Relaxed surfaces of Ta2W2O11 (R-3m)

Miller indices refer to the conventional cell with roughly a = 5.7 Å, c = 24.5 Å. A slab's termination, or an adsorbate's site, needn't be the most stable one. Unless it was free, the lattice is the bulk crystal's, which may come from another functional.

A (0001) slab (33 O, 6 Ta and 6 W atoms), relaxed in r2SCAN+rVV10 with the first 17 atoms held:
45
Lattice="5.6477 0 0 -2.8239 4.8911 0 0 0 40.802" pbc="T T F"
O 0 3.261 15.783
O 0 0 16.687
W 0 3.261 17.509
O 2.824 0.055 18.12
O 1.46 2.418 18.12
O 4.188 2.418 18.12
Ta 2.824 1.63 19.411
O 1.412 0.815 20.401
O 4.236 0.815 20.401
O 2.824 3.261 20.401
Ta 0 0 21.391
O 0 1.575 22.682
O -1.46 4.104 22.682
O 1.46 4.104 22.682
W 0 3.261 23.293
O 2.824 1.63 24.115
O 0 3.261 25.019
O 0 0 7.491
W 0 0 9.189
O 0 1.695 9.791
O -1.356 4.043 9.791
O 1.356 4.043 9.791
Ta 0 3.261 11.086
O 2.824 0.003 12.074
O 1.414 2.444 12.074
O 4.233 2.444 12.074
Ta 2.824 1.63 13.065
O 1.459 0.842 14.355
O 4.189 0.842 14.355
O 2.824 3.207 14.355
W 0 0 14.964
W 2.824 1.63 25.838
O 1.365 0.788 26.447
O 4.283 0.788 26.447
O 2.824 3.315 26.447
Ta 0 0 27.737
O 0 1.627 28.728
O -1.414 4.077 28.728
O 1.414 4.077 28.728
Ta 0 3.261 29.716
O -1.356 2.478 31.011
O 1.356 2.478 31.011
O 0 4.826 31.011
W 2.824 1.63 31.613
O 2.824 1.63 33.311
